Relaxed point defects in CNTi2 (R-3m)

Each is one defect in a periodic cell, named by the atoms that it adds and removes. Nearby atoms may have rearranged, and its site needn't be the most stable one. Unless it was free, the lattice is the bulk crystal's, which may come from another functional.

Cu in place of one Ti atom (C25CuN25Ti49), relaxed in r2SCAN:
100
Lattice="-7.5563 -4.3627 4.9517 0 8.7253 4.9517 -7.5563 4.3627 -4.9517" pbc="T T T"
C -7.554 4.364 -4.946
N -9.126 3.456 -2.544
N -5.982 3.456 -2.544
N -7.554 6.18 -2.544
Ti -12.08 1.751 -1.228
Ti -9.046 1.776 -1.233
Ti -6.061 1.776 -1.233
Ti -3.028 1.751 -1.229
Ti -10.541 4.366 -1.233
Ti -4.566 4.366 -1.233
Ti -9.049 6.951 -1.233
Ti -6.059 6.95 -1.233
Ti -7.554 9.59 -1.229
Cu -7.555 4.363 -0.824
C -12.086 0.004 -0.006
C -3.022 0.004 -0.006
C -10.57 2.622 -0.003
C -7.554 2.554 0.037
C -4.537 2.622 -0.003
C -9.121 5.269 0.037
C -5.987 5.269 0.036
C -7.554 7.847 -0.003
Ti -10.58 0.869 1.224
Ti -7.554 0.857 1.234
Ti -4.528 0.869 1.224
Ti -12.094 3.491 1.224
Ti -9.068 3.49 1.22
Ti -6.04 3.49 1.22
Ti -3.014 3.491 1.224
Ti -10.591 6.118 1.233
Ti -7.554 6.112 1.22
Ti -4.517 6.117 1.233
Ti -9.068 8.732 1.224
Ti -6.04 8.732 1.224
Ti -13.62 0.862 1.254
Ti -1.488 0.862 1.254
Ti -7.554 11.368 1.254
N -10.574 -0.874 2.473
N -7.554 -0.871 2.471
N -4.534 -0.874 2.473
N -12.097 1.741 2.477
N -9.072 1.745 2.477
N -6.036 1.745 2.477
N -3.011 1.741 2.477
N -13.6 4.368 2.473
N -10.581 4.359 2.477
N -7.554 4.364 2.464
N -4.526 4.359 2.477
N -1.508 4.368 2.473
N -12.087 6.982 2.471
N -9.063 6.988 2.477
N -6.044 6.988 2.477
N -3.02 6.982 2.471
N -10.58 9.598 2.473
N -7.554 9.61 2.477
N -4.528 9.598 2.473
Ti -7.554 -2.618 3.729
Ti -9.07 0.003 3.723
Ti -6.037 0.003 3.723
Ti -10.586 2.614 3.728
Ti -7.554 2.624 3.716
Ti -4.522 2.614 3.728
Ti -12.089 5.231 3.723
Ti -9.061 5.234 3.716
Ti -6.046 5.234 3.716
Ti -3.019 5.231 3.723
Ti -13.601 7.855 3.729
Ti -10.572 7.858 3.723
Ti -7.554 7.865 3.728
Ti -4.536 7.858 3.723
Ti -1.507 7.855 3.729
C -9.068 -1.743 4.946
C -6.04 -1.743 4.946
C -10.577 0.873 4.948
C -7.554 0.881 4.942
C -4.531 0.873 4.948
C -12.088 3.492 4.947
C -9.064 3.492 4.945
C -6.044 3.492 4.945
C -3.019 3.492 4.948
C -13.6 6.107 4.946
C -10.571 6.106 4.942
C -7.554 6.107 4.945
C -4.537 6.106 4.942
C -1.508 6.106 4.946
C -9.066 8.727 4.948
C -6.042 8.727 4.948
Ti -7.554 -0.853 6.164
Ti -9.058 1.755 6.174
Ti -6.049 1.755 6.174
Ti -10.566 4.365 6.174
Ti -7.554 4.364 6.173
Ti -4.542 4.365 6.174
Ti -12.072 6.973 6.164
Ti -9.061 6.972 6.174
Ti -6.047 6.972 6.174
Ti -3.036 6.973 6.164
N -7.554 2.623 7.426
N -9.062 5.235 7.426
N -6.046 5.235 7.426

Cu in place of one C atom (C24CuN25Ti50), relaxed in r2SCAN:
100
Lattice="-7.5563 -4.3627 4.9517 0 8.7253 4.9517 -7.5563 4.3627 -4.9517" pbc="T T T"
N -9.073 3.487 -2.461
N -6.035 3.487 -2.46
N -7.554 6.118 -2.461
Ti -12.105 1.737 -1.219
Ti -3.003 1.737 -1.219
Ti -9.082 1.755 -1.209
Ti -6.025 1.755 -1.209
Ti -10.578 4.345 -1.209
Ti -4.53 4.345 -1.21
Ti -7.554 4.364 -1.231
Ti -9.049 6.992 -1.209
Ti -6.058 6.992 -1.21
Ti -7.554 9.619 -1.219
Cu -15.11 0.001 0.001
C -12.088 0.001 0.001
C -9.062 0.001 0.001
C -6.045 0.001 0.001
C -3.019 0.001 0.001
C -13.599 2.619 0.001
C -10.577 2.619 0.009
C -7.554 2.622 0.008
C -4.531 2.619 0.009
C -12.086 5.239 0.001
C -9.062 5.235 0.008
C -6.046 5.235 0.008
C -10.578 7.852 0.001
C -7.554 7.855 0.009
C -9.065 10.472 0.001
Ti -10.556 0.87 1.217
Ti -7.554 0.863 1.23
Ti -4.552 0.87 1.217
Ti -12.08 3.511 1.217
Ti -9.061 3.494 1.232
Ti -6.046 3.494 1.232
Ti -3.028 3.511 1.217
Ti -10.585 6.114 1.23
Ti -7.554 6.105 1.232
Ti -4.522 6.114 1.23
Ti -9.079 8.71 1.217
Ti -6.029 8.71 1.217
Ti -13.465 0.952 1.358
Ti -1.643 0.952 1.358
Ti -7.554 11.189 1.358
N -10.577 -0.872 2.477
N -4.531 -0.871 2.477
N -7.554 -0.845 2.457
N -12.065 1.759 2.497
N -9.063 1.751 2.477
N -6.045 1.751 2.477
N -3.043 1.759 2.497
N -13.599 4.364 2.477
N -10.571 4.364 2.477
N -7.554 4.364 2.477
N -4.536 4.364 2.477
N -1.508 4.364 2.477
N -12.065 6.969 2.457
N -9.063 6.977 2.477
N -6.045 6.977 2.477
N -3.043 6.968 2.456
N -10.576 9.6 2.477
N -7.554 9.573 2.497
N -4.531 9.6 2.477
Ti -7.553 -2.461 3.595
Ti -13.464 7.777 3.595
Ti -1.643 7.777 3.595
Ti -9.079 0.018 3.736
Ti -6.029 0.018 3.736
Ti -10.585 2.614 3.723
Ti -7.554 2.624 3.722
Ti -4.522 2.614 3.723
Ti -12.08 5.217 3.736
Ti -9.061 5.234 3.722
Ti -6.047 5.234 3.722
Ti -3.028 5.217 3.736
Ti -10.555 7.857 3.736
Ti -7.554 7.865 3.723
Ti -4.552 7.857 3.736
C -7.554 0.873 4.945
C -9.062 3.493 4.945
C -6.045 3.493 4.945
C -10.577 6.109 4.945
C -7.554 6.106 4.945
C -4.531 6.109 4.945
C -9.065 -1.744 4.953
C -10.578 0.876 4.953
C -12.086 3.489 4.953
C -13.599 6.109 4.953
Ti -7.554 -0.891 6.172
Ti -9.049 1.736 6.163
Ti -6.059 1.736 6.163
Ti -10.578 4.383 6.163
Ti -7.554 4.364 6.184
Ti -4.53 4.383 6.163
Ti -12.105 6.991 6.172
Ti -9.082 6.973 6.163
Ti -6.025 6.973 6.163
Ti -3.003 6.991 6.172
N -7.554 2.61 7.414
N -9.073 5.241 7.414
N -6.035 5.241 7.414

Cu in place of one N atom (C25CuN24Ti50), relaxed in r2SCAN:
100
Lattice="-7.5563 -4.3627 4.9517 0 8.7253 4.9517 -7.5563 4.3627 -4.9517" pbc="T T T"
N -9.063 3.493 -2.477
N -6.05 3.493 -2.477
N -7.556 6.102 -2.477
Ti -12.088 1.746 -1.228
Ti -9.055 1.737 -1.24
Ti -6.058 1.737 -1.24
Ti -3.025 1.746 -1.228
Ti -10.58 4.378 -1.24
Ti -7.556 4.363 -1.198
Ti -4.533 4.378 -1.24
Ti -9.081 6.973 -1.24
Ti -6.032 6.973 -1.24
Ti -7.556 9.595 -1.228
C -12.101 0 0
C -9.068 0 0
C -6.045 0 0
C -3.012 0 0
C 0 0 0
C -10.608 2.601 -0.021
C -7.556 2.611 -0.002
C -4.505 2.601 -0.021
C -1.506 2.608 0
C -9.073 5.238 -0.002
C -6.04 5.238 -0.002
C -3.022 5.235 0
C -7.556 7.886 -0.021
C -4.534 7.853 0
C -6.05 10.48 0
Ti -9.204 3.411 1.143
Ti -5.908 3.411 1.143
Ti -7.556 6.266 1.143
Ti -13.606 0.87 1.223
Ti -10.587 0.851 1.237
Ti -7.556 0.89 1.223
Ti -4.526 0.851 1.237
Ti -1.507 0.87 1.223
Ti -12.113 3.494 1.237
Ti -3 3.494 1.237
Ti -10.564 6.099 1.223
Ti -4.549 6.099 1.223
Ti -9.082 8.743 1.237
Ti -6.03 8.743 1.237
Ti -7.556 11.348 1.223
N -10.579 -0.873 2.476
N -7.556 -0.88 2.478
N -4.534 -0.873 2.476
N -12.097 1.741 2.474
N -9.078 1.728 2.476
N -6.035 1.728 2.476
N -3.016 1.741 2.474
N -13.602 4.363 2.476
N -10.599 4.363 2.476
Cu -7.556 4.363 2.476
N -4.514 4.363 2.476
N -1.511 4.363 2.476
N -12.097 6.984 2.478
N -9.078 6.998 2.476
N -6.035 6.998 2.476
N -3.016 6.984 2.478
N -10.579 9.598 2.476
N -7.556 9.606 2.474
N -4.534 9.598 2.476
Ti -7.556 -2.623 3.729
Ti -9.082 -0.018 3.714
Ti -6.03 -0.018 3.714
Ti -10.564 2.626 3.729
Ti -4.549 2.626 3.729
Ti -12.113 5.231 3.714
Ti -3 5.231 3.714
Ti -7.556 7.836 3.729
Ti -13.606 7.855 3.729
Ti -10.587 7.874 3.714
Ti -4.526 7.874 3.714
Ti -1.507 7.855 3.729
Ti -7.556 2.46 3.808
Ti -9.204 5.314 3.808
Ti -5.908 5.314 3.808
C -6.05 -1.754 4.952
C -7.556 0.839 4.973
C -4.534 0.872 4.952
C -9.073 3.487 4.954
C -6.04 3.487 4.954
C -3.022 3.491 4.952
C -10.608 6.125 4.973
C -7.556 6.114 4.954
C -4.505 6.125 4.973
C -1.506 6.117 4.952
Ti -7.556 4.363 6.15
Ti -7.556 -0.87 6.18
Ti -9.081 1.752 6.191
Ti -6.032 1.752 6.191
Ti -10.58 4.348 6.191
Ti -4.533 4.348 6.191
Ti -12.088 6.979 6.18
Ti -9.055 6.988 6.191
Ti -6.058 6.988 6.191
Ti -3.025 6.979 6.18
N -7.556 2.623 7.429
N -9.063 5.233 7.429
N -6.05 5.233 7.429
